Relaxed point defects in Ag2GeSeS2 (Cmc21)

Each is one defect in a periodic cell, named by the atoms that it adds and removes. Nearby atoms may have rearranged, and its site needn't be the most stable one. Unless it was free, the lattice is the bulk crystal's, which may come from another functional.

P in place of one S atom (Ag16Ge8PS15Se8, charge +1), relaxed in r2SCAN:
48
Lattice="0 7.1127 -6.6533 0 7.1127 6.6533 11.9384 0 0" pbc="T T T"
Se 5.977 8.231 -4.458
S 7.834 4.896 -4.157
S 4.132 4.972 -4.204
P 1.965 8.48 -4.232
S 10.037 8.501 -4.17
Ge 6.015 5.978 -3.61
Ge -0.001 9.467 -3.647
Ag 9.934 6.118 -3.385
Ag 2.082 6.188 -3.362
Ag 3.827 9.656 -3.3
Ag 7.955 9.697 -3.303
Se 0.073 2.48 -1.13
Se 5.973 6.043 -1.136
Se 11.911 9.599 -1.136
S 1.882 12.835 -0.99
S 7.805 2.225 -0.852
S 1.898 5.796 -0.88
S 10.097 5.759 -0.886
S 10.106 12.909 -0.857
S 4.036 2.141 -0.826
S 4.114 9.331 -0.831
S 7.826 9.332 -0.814
Ge 5.958 1.188 -0.289
Ge 0.018 4.759 -0.31
Ge 5.975 8.302 -0.263
Ge 0.013 11.858 -0.314
Ag 9.945 1.075 -0.025
Ag 4.006 4.532 -0.042
Ag 7.993 4.595 -0.016
Ag 9.927 8.123 -0.047
Ag 1.965 8.163 -0.016
Ag 3.967 11.704 -0.033
Ag 8.022 11.716 -0.003
Ag 1.935 0.809 0.13
Se 0.007 4.643 2.158
Se 5.888 8.191 2.207
Se 0.055 11.799 2.178
S 10.09 8.511 2.446
S 4.106 4.87 2.467
S 7.843 4.936 2.481
S 1.884 8.536 2.473
Ge 0.001 9.526 3.046
Ge 5.976 5.926 3.051
Ag 2.012 6.148 3.144
Ag 9.948 6.156 3.306
Ag 7.933 9.606 3.292
Ag 3.934 9.759 3.353
Se 5.993 6.03 5.519

P in place of one S atom (Ag16Ge8PS15Se8, charge +3), loosely relaxed in r2SCAN:
48
Lattice="0 7.1127 -6.6533 0 7.1127 6.6533 11.9384 0 0" pbc="T T T"
P 1.211 7.914 -4.541
S 11.024 8.054 -4.459
Se 5.785 8.268 -4.408
S 4.171 4.898 -4.234
S 7.791 4.967 -4.226
Ge 5.963 6.006 -3.584
Ge 0.414 9.826 -3.531
Ag 2.12 5.98 -3.375
Ag 9.877 5.978 -3.415
Ag 7.425 10.007 -3.096
Ag 4.357 10.216 -2.868
Se 0.016 2.444 -1.151
Se 11.873 9.548 -1.186
Se 5.99 5.971 -1.124
S 10.089 5.732 -0.941
S 1.885 5.794 -0.904
S 1.88 12.783 -0.921
S 4.1 2.22 -0.804
S 7.849 9.209 -0.841
S 10.031 12.726 -0.792
S 7.842 2.246 -0.711
S 4.078 9.194 -0.741
Ge 0.027 4.736 -0.385
Ge 0.018 11.795 -0.29
Ag 9.868 0.906 -0.187
Ge 5.971 1.2 -0.197
Ge 5.982 8.211 -0.223
Ag 2.089 0.933 -0.145
Ag 4.019 11.66 -0.091
Ag 3.944 4.593 -0.041
Ag 1.88 8.13 0.031
Ag 7.867 11.58 -0.032
Ag 8.019 4.628 0.063
Ag 9.885 7.974 0.073
Se 11.725 4.756 2.094
Se 5.994 8.322 2.23
Se 0.041 11.706 2.161
S 4.123 5.053 2.417
S 7.855 5.063 2.516
S 1.897 8.444 2.499
S 10.03 8.602 2.453
Ge 0.034 9.451 3.023
Ge 5.973 6.09 3.062
Ag 1.871 6.043 3.247
Ag 3.927 9.725 3.376
Ag 7.943 9.788 3.475
Ag 9.797 6.436 3.564
Se 5.989 6.078 5.53

P in place of one S atom (Ag16Ge8PS15Se8, charge +2, atomic moments summing to 0.7 μB), loosely relaxed in r2SCAN:
48
Lattice="0 7.1127 -6.6533 0 7.1127 6.6533 11.9384 0 0" pbc="T T T"
P 1.275 7.991 -4.497
Se 5.561 8.192 -4.471
S 11.043 8.119 -4.432
S 4.171 4.837 -4.183
S 7.832 5.033 -4.213
Ge 5.957 5.976 -3.586
Ge 0.399 9.847 -3.496
Ag 9.944 6.026 -3.373
Ag 2.139 6.027 -3.346
Ag 7.239 9.798 -3.319
Ag 4.264 10.377 -2.751
Se 0.012 2.448 -1.148
Se 6.016 5.982 -1.123
Se 11.88 9.581 -1.143
S 7.826 9.281 -0.956
S 4.131 2.223 -0.889
S 1.883 5.777 -0.868
S 10.092 5.757 -0.897
S 1.894 12.792 -0.877
S 4.059 9.149 -0.751
S 10.042 12.744 -0.784
S 7.843 2.231 -0.693
Ge 0.022 4.734 -0.37
Ge 6.014 8.236 -0.276
Ag 9.885 0.921 -0.158
Ge 5.964 1.187 -0.235
Ge 0.021 11.832 -0.249
Ag 2.132 0.972 -0.114
Ag 3.965 4.567 -0.085
Ag 9.847 8.068 0.018
Ag 4.029 11.632 -0.029
Ag 7.866 11.593 0.004
Ag 8.024 4.624 0.069
Ag 1.832 8.109 0.056
Se 11.714 4.767 2.114
Se 6.121 8.3 2.186
Se 0.065 11.71 2.197
S 4.131 5.088 2.373
S 7.853 4.964 2.546
S 1.869 8.413 2.517
S 10.03 8.582 2.453
Ge 6.009 6.066 3.035
Ge 0.02 9.457 3.038
Ag 1.868 5.998 3.288
Ag 3.991 9.588 3.271
Ag 9.779 6.373 3.518
Ag 8.015 9.856 3.495
Se 5.973 6.062 5.505

P in place of one S atom (Ag32Ge16PS31Se16, charge -1), relaxed in r2SCAN:
96
Lattice="11.9384 -7.1127 0 -11.9384 -7.1127 0 0 -7.1127 -13.3065" pbc="T T T"
Ag 3.917 -16.852 -13.29
Ag -10.023 -13.186 -13.264
Ag 9.933 -13.199 -13.27
Ag 3.914 -9.604 -13.289
Se -0.084 -16.714 -11.129
Se -6.03 -13.12 -11.121
Se 5.966 -13.102 -11.112
Se 0.068 -9.582 -11.121
P -9.983 -12.936 -10.874
S -4.136 -16.382 -10.829
S 4.124 -16.399 -10.813
S -1.884 -12.871 -10.827
S 1.834 -12.911 -10.8
S 10.005 -12.834 -10.789
S -4.096 -9.305 -10.802
S 4.073 -9.326 -10.783
Ge 0.052 -19.071 -10.365
Ge -6.01 -15.391 -10.272
Ge 5.985 -15.379 -10.263
Ge -0.019 -11.856 -10.282
Ag 1.925 -15.331 -10.036
Ag -2.011 -15.237 -9.973
Ag -4.015 -11.702 -10.006
Ag 3.93 -11.701 -9.974
Ag -8.184 -11.61 -9.993
Ag 7.945 -11.612 -9.954
Ag -1.942 -8.113 -10.043
Ag 1.968 -8.01 -9.905
Se -0.01 -11.749 -7.803
Se -5.983 -8.203 -7.781
Se 5.949 -8.182 -7.792
Se -0.043 -4.636 -7.811
S -1.883 -15.574 -7.475
S 1.812 -15.588 -7.509
S -7.819 -11.998 -7.49
S -4.106 -12.014 -7.49
S 4.079 -12.044 -7.47
S 7.804 -12.022 -7.463
S -1.849 -8.449 -7.52
S 1.868 -8.48 -7.432
Ge -0.035 -16.635 -6.935
Ge 5.948 -13.052 -6.922
Ge -5.971 -13.024 -6.931
Ge -0.009 -9.487 -6.934
Ag -1.989 -13.199 -6.675
Ag 1.953 -13.235 -6.663
Ag 3.982 -9.667 -6.661
Ag -8.027 -9.634 -6.681
Ag -3.952 -9.629 -6.686
Ag 7.948 -9.637 -6.674
Ag -1.981 -6.073 -6.676
Ag 1.96 -6.039 -6.746
Se -0.039 -9.565 -4.462
Se -5.99 -6.017 -4.451
Se -0.032 -2.463 -4.457
Se 5.952 -6.01 -4.45
S -1.884 -12.867 -4.172
S 1.824 -12.833 -4.177
S -7.847 -9.309 -4.17
S -4.135 -9.298 -4.177
S 4.09 -9.278 -4.161
S 7.801 -9.304 -4.157
S 1.827 -5.763 -4.196
S -1.886 -5.746 -4.16
Ge -0.04 -11.826 -3.597
Ge -5.993 -8.287 -3.599
Ge 5.953 -8.274 -3.581
Ge -0.017 -4.735 -3.61
Ag -3.979 -11.67 -3.353
Ag 3.935 -11.657 -3.378
Ag -9.962 -8.104 -3.402
Ag -2.028 -8.115 -3.349
Ag 1.957 -8.127 -3.325
Ag 9.914 -8.12 -3.328
Ag -3.989 -4.566 -3.331
Ag 3.918 -4.571 -3.345
Se -0.023 -11.753 -1.142
Se -5.974 -8.21 -1.129
Se 5.92 -8.198 -1.11
Se -0.007 -4.646 -1.137
S 4.096 -12.065 -0.894
S -4.122 -12.033 -0.852
S -10.102 -8.456 -0.898
S -1.869 -8.469 -0.861
S 1.853 -8.478 -0.829
S 10.075 -8.457 -0.829
S -4.122 -4.903 -0.828
S 4.097 -4.879 -0.832
Ge -0.016 -9.481 -0.261
Ge -5.983 -5.932 -0.283
Ge 5.95 -5.916 -0.277
Ge 0.001 -2.369 -0.288
Ag -3.956 -9.664 -0.015
Ag -2.012 -6.105 -0.025
Ag 2 -6.103 -0.004
Ag -3.976 -2.522 -0.01

P in place of one S atom (Ag32Ge16PS31Se16, atomic moments summing to 0.7 μB), relaxed in r2SCAN:
96
Lattice="11.9384 -7.1127 0 -11.9384 -7.1127 0 0 -7.1127 -13.3065" pbc="T T T"
Ag 3.955 -16.863 -13.302
Ag 9.998 -13.195 -13.276
Ag -10.033 -13.503 -13.091
Se 0.03 -9.599 -11.153
Se -0.044 -16.718 -11.114
Se -6.016 -13.133 -11.08
Se 5.962 -13.146 -11.107
S 4.135 -16.458 -10.808
S -4.108 -16.414 -10.818
P -9.987 -12.89 -10.782
S -1.873 -12.871 -10.845
S 1.85 -12.906 -10.824
S 10.01 -12.855 -10.79
S 4.145 -9.363 -10.848
S -4.101 -9.327 -10.797
Ge -0.01 -19.014 -10.282
Ge -5.969 -15.4 -10.26
Ge -0.005 -11.867 -10.294
Ge 5.982 -15.41 -10.247
Ag 2.062 -8.119 -10.063
Ag 1.982 -15.313 -10.048
Ag -2.011 -15.224 -9.976
Ag -3.993 -11.71 -9.987
Ag 3.948 -11.727 -9.978
Ag -1.963 -8.134 -10.041
Ag -8.178 -11.633 -9.866
Ag 7.926 -11.645 -9.947
Se 0.019 -11.727 -7.821
Se -5.965 -8.188 -7.771
Se 5.95 -8.197 -7.784
Se -0.06 -4.651 -7.779
S -1.873 -15.559 -7.481
S 1.821 -15.591 -7.523
S -4.078 -12.029 -7.478
S 4.074 -12.003 -7.472
S 7.787 -12.007 -7.456
S -1.861 -8.451 -7.525
S 1.849 -8.394 -7.544
S -7.782 -11.979 -7.411
Ge 0.004 -9.455 -6.973
Ge -0.031 -16.619 -6.936
Ge -5.934 -13.044 -6.909
Ge 5.928 -13.03 -6.912
Ag -1.943 -13.183 -6.662
Ag 1.969 -13.24 -6.688
Ag -7.996 -9.571 -6.675
Ag -3.95 -9.647 -6.669
Ag 3.929 -9.606 -6.662
Ag 7.967 -9.63 -6.66
Ag -2.041 -6.092 -6.652
Ag 1.982 -6 -6.681
Se 0.014 -9.571 -4.488
Se -0.039 -2.477 -4.466
Se -6.032 -6.027 -4.434
Se 5.984 -6.047 -4.435
S -1.855 -12.868 -4.157
S 1.87 -12.828 -4.193
S -7.819 -9.355 -4.154
S -4.121 -9.318 -4.165
S 4.099 -9.344 -4.153
S -1.88 -5.78 -4.155
S 1.843 -5.778 -4.16
S 7.812 -9.343 -4.145
Ge 0.003 -11.844 -3.608
Ge -5.979 -8.301 -3.597
Ge 5.956 -8.318 -3.591
Ge -0.017 -4.755 -3.612
Ag -9.931 -8.107 -3.512
Ag -3.957 -11.677 -3.312
Ag -1.992 -8.159 -3.348
Ag 1.991 -8.145 -3.304
Ag 9.9 -8.126 -3.327
Ag -3.997 -4.614 -3.339
Ag 3.964 -4.614 -3.327
Ag 3.94 -11.675 -3.205
Se 0.084 -11.799 -1.125
Se -5.94 -8.232 -1.118
Se 5.937 -8.243 -1.116
Se -0.062 -4.696 -1.138
S -10.101 -8.56 -0.985
S -1.848 -8.521 -0.855
S 3.998 -12.152 -0.75
S -4.108 -12.084 -0.826
S 1.871 -8.495 -0.81
S 10.078 -8.465 -0.833
S -4.185 -4.909 -0.828
S 4.103 -4.931 -0.826
Ge 0.014 -9.53 -0.267
Ge 5.954 -5.967 -0.274
Ge -0.014 -2.42 -0.319
Ge -6.015 -5.968 -0.241
Ag 3.949 -2.519 -0.053
Ag -3.931 -9.719 -0.003
Ag -2.091 -6.15 -0.032
Ag 1.969 -6.101 -0.027
Ag -3.95 -2.539 -0.002

One Ag vacancy (Ag23Ge12S24Se12), relaxed in r2SCAN:
71
Lattice="11.9384 0 0 -5.9692 -10.6691 0 -11.9384 -21.3382 -13.3065" pbc="T T T"
Ag -3.933 -23.879 -13.282
Se -6.037 -27.366 -11.139
Se -11.904 -23.837 -11.131
Se -5.916 -20.271 -11.123
S -10.145 -19.951 -11.084
S -13.786 -27.169 -10.84
S -10.082 -27.113 -10.818
S -4.101 -23.586 -10.786
S -7.832 -23.518 -10.844
S -1.863 -19.999 -10.846
Ge -11.957 -26.099 -10.289
Ge -5.958 -22.532 -10.28
Ge 0.017 -18.985 -10.322
Ag -8.07 -18.948 -10.08
Ag -3.97 -26.011 -10.032
Ag -8.011 -25.866 -9.973
Ag -1.966 -22.38 -10.017
Ag -9.905 -22.193 -10.049
Ag -3.93 -18.808 -9.962
Se -5.964 -22.431 -7.799
Se 0.004 -18.87 -7.826
Se -5.996 -15.314 -7.807
S -10.078 -22.695 -7.558
S -7.82 -19.15 -7.553
S -1.846 -22.675 -7.499
S -4.099 -19.14 -7.469
S -1.848 -15.564 -7.483
S 1.862 -15.589 -7.509
Ge -5.96 -13.041 -6.957
Ge -5.969 -20.163 -6.946
Ge 0.006 -16.613 -6.946
Ag -9.931 -20.327 -6.681
Ag -7.985 -16.806 -6.656
Ag -3.975 -16.742 -6.678
Ag 2.022 -13.215 -6.678
Ag -1.97 -20.308 -6.618
Ag -2.019 -13.179 -6.631
Se 0.003 -16.694 -4.472
Se -5.904 -13.133 -4.477
Se -0.045 -9.577 -4.47
S -7.821 -16.439 -4.168
S -4.113 -16.441 -4.171
S 1.857 -12.872 -4.181
S -4.106 -9.291 -4.196
S -1.882 -12.838 -4.138
S 4.122 -9.316 -4.127
Ge -5.965 -15.404 -3.613
Ge 0.002 -11.845 -3.602
Ge 5.98 -8.284 -3.564
Ag -2.012 -15.232 -3.352
Ag 2.011 -15.241 -3.306
Ag 3.997 -11.724 -3.328
Ag 1.975 -8.154 -3.334
Ag -3.951 -11.593 -3.177
Ag -2.033 -8.102 -3.191
Se 0.036 -11.772 -1.14
Se 6.195 -8.223 -1.124
Se -0.032 -4.642 -1.15
S 4.125 -4.913 -0.856
S -1.926 -8.625 -0.759
S 1.887 -8.469 -0.835
S 7.845 -4.91 -0.814
S 10.083 -1.337 -0.824
S 1.812 -1.212 -0.721
Ge 0.009 -9.482 -0.305
Ge 5.978 -5.963 -0.306
Ge 0.025 -2.353 -0.305
Ag 4.109 -9.56 -0.076
Ag -2.021 -6.237 -0.051
Ag 3.877 -2.508 -0.07
Ag 1.995 -6.074 -0.019
